Relaxed structures: Pna21 CdP2(100) on I-42d CuGaSe2(103)

4 cells of CdP2(100) on 2 of CuGaSe2(103), with [010] along [010]; the film is strained by +3.5% and −2.9% in the plane and −0.3% along its normal. The learned potential PET-MAD placed the film on the substrate, for up to three pairs of terminations. DFT then relaxed up to 6 Å on each side of the interface, with the rest of the substrate held and the rest of the film rigid, and the same atoms of each slab alone.

The interface (32 Cd, 32 Cu, 32 Ga, 64 P and 64 Se atoms), relaxed in r2SCAN+rVV10:
224
Lattice="5.5943 0 0 0 20.0888 0 0 0 57.6" pbc="T T F"
Se 4.053 0.865 7.06
Se 1.255 10.91 7.06
Se 1.378 7.05 7.903
Se 4.175 17.095 7.903
Ga 2.309 9.265 8.151
Ga 5.106 19.309 8.151
Se 1.384 3.21 8.812
Se 4.181 13.255 8.812
Cu 2.961 1.285 9.114
Ga 2.435 5.297 9.068
Cu 0.164 11.33 9.114
Ga 5.233 15.341 9.068
Se 4.207 9.44 9.628
Se 1.41 19.485 9.628
Cu 0.094 7.519 9.899
Cu 2.891 17.563 9.899
Se 4.308 5.599 10.473
Se 1.51 15.644 10.473
Ga 0.019 3.526 10.768
Ga 2.817 13.57 10.768
Se 4.153 1.66 11.182
Se 1.356 11.704 11.182
Ga 2.824 9.808 11.573
Ga 0.027 19.852 11.573
Se 1.391 7.875 11.919
Se 4.189 17.919 11.919
Cu 2.785 5.951 12.307
Cu 5.582 15.996 12.307
Se 1.42 4.018 12.72
Se 4.217 14.062 12.72
Cu 2.797 2.091 13.104
Cu 0 12.135 13.104
Se 1.399 0.182 13.5
Se 4.196 10.226 13.5
Ga 0 8.282 13.873
Ga 2.797 18.326 13.873
Se 4.174 6.355 14.257
Se 1.377 16.399 14.257
Ga 0 4.428 14.641
Ga 2.797 14.472 14.641
Se 4.196 2.483 15.014
Se 1.399 12.527 15.014
Cu 0 0.574 15.41
Cu 2.797 10.618 15.41
Se 1.42 8.691 15.794
Se 4.217 18.736 15.794
Cu 2.797 6.765 16.179
Cu 0 16.809 16.179
Se 1.399 4.856 16.575
Se 4.196 14.9 16.575
Ga 2.797 2.911 16.947
Ga 0 12.955 16.947
Se 1.377 0.984 17.332
Se 4.174 11.028 17.332
Ga 0 9.101 17.716
Ga 2.797 19.146 17.716
Se 4.196 7.157 18.088
Se 1.399 17.201 18.088
Cu 0 5.248 18.485
Cu 2.797 15.292 18.485
Se 4.217 3.321 18.869
Se 1.42 13.365 18.869
Cu 0 1.394 19.253
Cu 2.797 11.438 19.253
Se 1.399 9.53 19.649
Se 4.196 19.574 19.649
Ga 2.797 7.585 20.022
Ga 0 17.629 20.022
Se 1.377 5.658 20.406
Se 4.174 15.702 20.406
Ga 2.797 3.731 20.791
Ga 0 13.775 20.791
Se 1.399 1.786 21.163
Se 4.196 11.83 21.163
Cu 0 9.921 21.559
Cu 2.797 19.966 21.559
Se 4.217 7.995 21.944
Se 1.42 18.039 21.944
Cu 0 6.068 22.328
Cu 2.797 16.112 22.328
Se 4.196 4.159 22.724
Se 1.399 14.203 22.724
Ga 0 2.214 23.096
Ga 2.797 12.258 23.096
Se 4.174 0.287 23.481
Se 1.377 10.331 23.481
Ga 2.797 8.405 23.865
Ga 0 18.449 23.865
Se 1.399 6.46 24.238
Se 4.196 16.504 24.238
Cu 2.797 4.551 24.634
Cu 0 14.595 24.634
Se 1.42 2.624 25.018
Se 4.217 12.668 25.018
Cu 2.797 0.697 25.402
Cu 0 10.741 25.402
Se 4.196 8.832 25.799
Se 1.399 18.877 25.799
Ga 5.591 6.86 26.151
Ga 2.806 16.93 26.193
Se 4.205 4.942 26.601
Se 1.332 15.016 26.564
Ga 2.752 13.108 26.916
Ga 0.13 3.043 27.046
Se 4.312 1.076 27.223
Se 1.346 11.133 27.274
Cu 2.715 9.209 27.65
Cu 5.586 19.206 27.732
Se 1.409 7.254 28.114
Se 4.25 17.256 28.106
Cu 5.593 15.283 28.576
Cu 3.017 5.419 28.657
Se 3.963 13.501 28.932
Se 1.637 3.454 28.952
Ga 5.379 11.588 29.057
Ga 3.048 1.448 29.245
Se 1.633 19.588 29.463
Ga 5.159 7.553 29.606
Se 3.95 9.618 29.659
Ga 2.882 17.559 30.17
Se 0.884 16.219 30.554
Se 4.369 5.656 30.673
Se 4.72 1.8 30.925
Cu 0.505 3.931 31.112
Se 0.783 11.872 31.159
Cu 1.442 14.134 31.23
Cu 2.207 10.007 31.271
Cu 0.64 0.087 31.559
Cd 3.96 17.419 32.629
Cd 3.97 6.936 33.039
Cd 4.302 12.131 33.038
P 1.697 3.835 33.063
P 2.179 8.771 33.093
P 1.841 19.165 33.127
Cd 3.647 2.195 33.224
P 2.337 13.893 33.268
P 0.504 7.896 34.18
P 0.398 17.965 34.199
P 0.281 2.852 34.374
P 3.092 10.293 34.437
P 0.719 12.997 34.442
P 3.109 15.596 34.392
P 2.768 5.203 34.481
P 2.77 0.327 34.653
P 1.474 16.531 35.504
P 1.329 6.397 35.568
P 1.551 11.315 35.587
P 1.198 1.37 35.71
Cd 4.969 19.668 35.846
Cd 4.992 4.705 35.883
Cd 5.183 9.631 35.879
Cd 5.183 14.805 35.926
Cd 2.282 2.157 37.83
Cd 2.282 7.179 37.83
Cd 2.282 12.202 37.83
Cd 2.282 17.224 37.83
P 4.202 3.882 38.136
P 4.202 8.905 38.136
P 4.202 13.927 38.136
P 4.202 18.949 38.136
P 0.185 2.893 39.24
P 0.185 7.915 39.24
P 0.185 12.937 39.24
P 0.185 17.96 39.24
P 3.275 0.386 39.424
P 3.275 5.408 39.424
P 3.275 10.43 39.424
P 3.275 15.452 39.424
P 4.841 1.369 40.532
P 4.841 6.391 40.532
P 4.841 11.414 40.532
P 4.841 16.436 40.532
Cd 1.17 4.685 40.827
Cd 1.17 9.707 40.827
Cd 1.17 14.729 40.827
Cd 1.17 19.751 40.827
Cd 3.968 2.174 42.781
Cd 3.968 7.196 42.781
Cd 3.968 12.218 42.781
Cd 3.968 17.241 42.781
P 2.048 3.884 43.076
P 2.048 8.906 43.076
P 2.048 13.928 43.076
P 2.048 18.95 43.076
P 0.482 2.895 44.18
P 0.482 7.917 44.18
P 0.482 12.939 44.18
P 0.482 17.961 44.18
P 2.981 0.384 44.371
P 2.981 5.406 44.371
P 2.981 10.428 44.371
P 2.981 15.45 44.371
P 1.399 1.37 45.472
P 1.399 6.392 45.472
P 1.399 11.414 45.472
P 1.399 16.436 45.472
Cd 5.075 4.662 45.773
Cd 5.075 9.685 45.773
Cd 5.075 14.707 45.773
Cd 5.075 19.729 45.773
Cd 2.301 2.165 47.695
Cd 2.301 7.187 47.695
Cd 2.301 12.21 47.695
Cd 2.301 17.232 47.695
P 4.166 3.896 48.001
P 4.166 8.918 48.001
P 4.166 13.941 48.001
P 4.166 18.963 48.001
P 0.133 2.818 49.042
P 0.133 7.84 49.042
P 0.133 12.862 49.042
P 0.133 17.885 49.042
P 3.338 0.431 49.339
P 3.337 5.453 49.339
P 3.337 10.475 49.339
P 3.337 15.498 49.339
Cd 1.058 4.861 50.23
Cd 1.058 9.884 50.23
Cd 1.058 14.906 50.23
Cd 1.058 19.928 50.23
P 4.759 1.528 50.567
P 4.759 6.55 50.567
P 4.759 11.572 50.567
P 4.759 16.595 50.567

The strained slab of Pna21 CdP2(100) alone (32 Cd and 64 P atoms), relaxed in r2SCAN+rVV10:
96
Lattice="5.5943 0 0 0 20.0888 0 0 0 30.72" pbc="T T F"
P 1.95 3.987 6.567
P 1.95 9.01 6.568
P 1.95 14.033 6.568
P 1.952 19.054 6.566
Cd 3.851 2.318 6.897
Cd 3.85 7.34 6.897
Cd 3.85 12.363 6.897
Cd 3.852 17.385 6.896
P 0.536 2.89 7.808
P 0.536 7.912 7.808
P 0.536 12.934 7.808
P 0.539 17.957 7.808
P 2.933 0.262 8.086
P 2.932 5.284 8.087
P 2.933 10.307 8.087
P 2.934 15.33 8.086
P 1.382 1.339 9.148
P 1.382 6.361 9.148
P 1.382 11.383 9.148
P 1.382 16.406 9.148
Cd 5.098 4.621 9.448
Cd 5.098 9.644 9.448
Cd 5.099 14.666 9.448
Cd 5.099 19.688 9.448
Cd 2.288 2.103 11.388
Cd 2.288 7.125 11.388
Cd 2.288 12.147 11.388
Cd 2.288 17.17 11.388
P 4.207 3.828 11.694
P 4.207 8.851 11.694
P 4.207 13.873 11.694
P 4.207 18.895 11.694
P 0.191 2.839 12.798
P 0.191 7.861 12.798
P 0.191 12.883 12.798
P 0.191 17.905 12.798
P 3.28 0.332 12.982
P 3.28 5.354 12.982
P 3.28 10.376 12.982
P 3.28 15.398 12.982
P 4.846 1.315 14.09
P 4.846 6.337 14.09
P 4.846 11.36 14.09
P 4.846 16.382 14.09
Cd 1.175 4.631 14.384
Cd 1.175 9.653 14.384
Cd 1.175 14.675 14.384
Cd 1.175 19.697 14.384
Cd 3.973 2.12 16.339
Cd 3.973 7.142 16.339
Cd 3.973 12.164 16.339
Cd 3.973 17.186 16.339
P 2.054 3.829 16.634
P 2.054 8.851 16.634
P 2.054 13.874 16.634
P 2.054 18.896 16.634
P 0.487 2.841 17.738
P 0.487 7.863 17.738
P 0.487 12.885 17.738
P 0.487 17.907 17.738
P 2.987 0.33 17.929
P 2.987 5.352 17.929
P 2.987 10.374 17.929
P 2.987 15.396 17.929
P 1.405 1.316 19.03
P 1.405 6.338 19.03
P 1.405 11.36 19.03
P 1.405 16.382 19.03
Cd 5.081 4.608 19.331
Cd 5.081 9.63 19.331
Cd 5.081 14.653 19.331
Cd 5.081 19.675 19.331
Cd 2.306 2.111 21.253
Cd 2.306 7.133 21.253
Cd 2.306 12.155 21.253
Cd 2.306 17.177 21.253
P 4.172 3.842 21.559
P 4.172 8.864 21.559
P 4.172 13.886 21.559
P 4.172 18.909 21.559
P 0.138 2.764 22.599
P 0.138 7.786 22.599
P 0.138 12.808 22.599
P 0.138 17.831 22.599
P 3.343 0.377 22.897
P 3.343 5.399 22.897
P 3.343 10.421 22.897
P 3.343 15.443 22.897
Cd 1.063 4.807 23.788
Cd 1.063 9.829 23.788
Cd 1.063 14.851 23.788
Cd 1.063 19.874 23.788
P 4.764 1.474 24.125
P 4.764 6.496 24.125
P 4.764 11.518 24.125
P 4.764 16.54 24.125

The interface (32 Cd, 32 Cu, 32 Ga, 64 P and 64 Se atoms), relaxed in r2SCAN+rVV10:
224
Lattice="5.5943 0 0 0 20.0888 0 0 0 57.6" pbc="T T F"
Se 3.852 9.321 7.221
Se 1.055 19.365 7.221
Cu 2.649 0.664 7.932
Se 4.085 5.571 7.86
Cu 5.447 10.708 7.932
Se 1.288 15.615 7.86
Cu 5.125 7.651 8.328
Cu 2.328 17.696 8.328
Ga 5.162 3.937 9.03
Ga 2.365 13.981 9.03
Se 4.246 1.71 9.129
Se 1.448 11.754 9.129
Ga 2.873 9.735 9.332
Ga 0.076 19.779 9.332
Se 1.408 7.808 9.762
Se 4.205 17.852 9.762
Cu 3.032 5.923 9.975
Cu 0.235 15.968 9.975
Se 1.428 4.074 10.533
Se 4.225 14.119 10.533
Cu 2.714 2.082 10.966
Cu 5.512 12.126 10.966
Se 1.384 0.133 11.345
Se 4.181 10.177 11.345
Ga 0.028 8.256 11.691
Ga 2.825 18.3 11.691
Se 4.163 6.341 12.072
Se 1.366 16.385 12.072
Ga 0 4.428 12.476
Ga 2.797 14.472 12.476
Se 4.196 2.483 12.849
Se 1.399 12.527 12.849
Cu 0 0.574 13.245
Cu 2.797 10.618 13.245
Se 1.42 8.691 13.629
Se 4.217 18.736 13.629
Cu 2.797 6.765 14.013
Cu 0 16.809 14.013
Se 1.399 4.856 14.41
Se 4.196 14.9 14.41
Ga 2.797 2.911 14.782
Ga 0 12.955 14.782
Se 1.377 0.984 15.166
Se 4.174 11.028 15.166
Ga 0 9.101 15.551
Ga 2.797 19.146 15.551
Se 4.196 7.157 15.923
Se 1.399 17.201 15.923
Cu 0 5.248 16.319
Cu 2.797 15.292 16.319
Se 4.217 3.321 16.704
Se 1.42 13.365 16.704
Cu 0 1.394 17.088
Cu 2.797 11.438 17.088
Se 1.399 9.53 17.484
Se 4.196 19.574 17.484
Ga 2.797 7.585 17.857
Ga 0 17.629 17.857
Se 1.377 5.658 18.241
Se 4.174 15.702 18.241
Ga 2.797 3.731 18.625
Ga 0 13.775 18.625
Se 1.399 1.786 18.998
Se 4.196 11.83 18.998
Cu 0 9.921 19.394
Cu 2.797 19.966 19.394
Se 4.217 7.995 19.778
Se 1.42 18.039 19.778
Cu 0 6.068 20.163
Cu 2.797 16.112 20.163
Se 4.196 4.159 20.559
Se 1.399 14.203 20.559
Ga 0 2.214 20.931
Ga 2.797 12.258 20.931
Se 4.174 0.287 21.315
Se 1.377 10.331 21.315
Ga 2.797 8.405 21.7
Ga 0 18.449 21.7
Se 1.399 6.46 22.072
Se 4.196 16.504 22.072
Cu 2.797 4.551 22.468
Cu 0 14.595 22.468
Se 1.42 2.624 22.853
Se 4.217 12.668 22.853
Cu 2.797 0.697 23.237
Cu 0 10.741 23.237
Se 4.196 8.832 23.633
Se 1.399 18.877 23.633
Ga 0 6.888 24.006
Ga 2.797 16.932 24.006
Se 4.174 4.961 24.39
Se 1.377 15.005 24.39
Ga 0 3.034 24.774
Ga 2.797 13.078 24.774
Se 4.196 1.089 25.147
Se 1.399 11.133 25.147
Cu 2.797 9.225 25.543
Cu 0 19.269 25.543
Se 1.415 7.301 25.909
Se 4.229 17.335 25.98
Cu 2.788 5.383 26.294
Cu 0.107 15.457 26.413
Se 1.442 3.438 26.648
Se 4.209 13.558 26.706
Ga 2.789 1.455 27.07
Ga 0.004 11.614 27.067
Se 4.186 9.67 27.372
Se 1.367 19.645 27.551
Ga 5.557 7.767 27.796
Ga 2.872 17.783 27.961
Se 4.199 5.756 28.172
Se 1.482 15.837 28.398
Cu 5.539 3.76 28.457
Cu 2.84 13.893 28.657
Se 4.272 1.814 28.897
Se 1.483 11.925 28.936
Cu 2.735 9.896 29.199
Ga 2.332 6.076 29.598
Cu 0.205 0.053 29.657
Se 1.256 8.152 29.77
Se 4.355 18.163 29.931
Se 1.169 4.245 30.413
Se 4.418 14.154 30.49
Ga 0.173 16.187 30.461
Ga 3.081 2.753 30.802
Ga 0.016 11.881 30.856
Se 3.741 10.509 31.23
Se 1.719 0.695 31.448
Cd 4.139 18.784 32.614
Cd 4.401 3.709 32.703
P 0.734 6.764 32.934
Cd 4.428 8.504 32.852
P 0.477 16.892 32.87
Cd 4.123 13.709 33.069
P 0.624 1.827 33.151
P 0.48 11.973 33.206
P 2.16 17.811 33.929
P 2.209 7.827 34.115
P 2.264 2.78 34.235
P 5.264 0.265 34.348
P 5.327 5.378 34.335
P 2.107 12.893 34.253
P 5.278 15.53 34.391
P 5.33 10.331 34.464
P 1.247 19.251 35.346
P 1.27 4.298 35.463
P 1.353 9.347 35.483
P 1.238 14.487 35.485
Cd 3.189 6.053 35.707
Cd 3.128 16.205 35.729
Cd 3.119 0.942 35.793
Cd 3.201 11.062 35.758
Cd 0.37 3.544 37.691
Cd 0.37 8.566 37.691
Cd 0.37 13.588 37.691
Cd 0.37 18.611 37.691
P 4.045 1.819 37.998
P 4.045 6.841 37.998
P 4.045 11.863 37.998
P 4.045 16.886 37.998
P 2.467 2.808 39.102
P 2.467 7.831 39.102
P 2.467 12.853 39.102
P 2.467 17.875 39.102
P 4.971 0.293 39.286
P 4.971 5.316 39.286
P 4.971 10.338 39.286
P 4.971 15.36 39.286
P 3.406 4.332 40.393
P 3.406 9.354 40.393
P 3.406 14.376 40.393
P 3.406 19.399 40.393
Cd 1.483 1.017 40.688
Cd 1.483 6.039 40.688
Cd 1.483 11.061 40.688
Cd 1.483 16.083 40.688
Cd 4.279 3.527 42.643
Cd 4.279 8.55 42.643
Cd 4.279 13.572 42.643
Cd 4.279 18.594 42.643
P 0.604 1.818 42.937
P 0.604 6.84 42.937
P 0.604 11.862 42.937
P 0.604 16.884 42.937
P 2.171 2.807 44.042
P 2.171 7.829 44.042
P 2.171 12.851 44.042
P 2.171 17.873 44.042
P 5.265 0.295 44.232
P 5.265 5.318 44.232
P 5.265 10.34 44.232
P 5.265 15.362 44.232
P 1.253 4.332 45.334
P 1.253 9.354 45.334
P 1.253 14.376 45.334
P 1.253 19.398 45.334
Cd 3.171 1.039 45.635
Cd 3.171 6.061 45.635
Cd 3.171 11.083 45.635
Cd 3.171 16.105 45.635
Cd 0.351 3.536 47.556
Cd 0.351 8.559 47.556
Cd 0.351 13.581 47.556
Cd 0.351 18.603 47.556
P 4.08 1.805 47.862
P 4.08 6.827 47.862
P 4.08 11.85 47.862
P 4.08 16.872 47.862
P 2.519 2.883 48.903
P 2.519 7.905 48.903
P 2.519 12.928 48.903
P 2.519 17.95 48.903
P 4.909 0.248 49.2
P 4.909 5.271 49.2
P 4.909 10.293 49.2
P 4.909 15.315 49.2
Cd 1.595 0.84 50.091
Cd 1.595 5.862 50.091
Cd 1.595 10.884 50.091
Cd 1.595 15.907 50.091
P 3.488 4.173 50.429
P 3.488 9.196 50.429
P 3.488 14.218 50.429
P 3.488 19.24 50.429
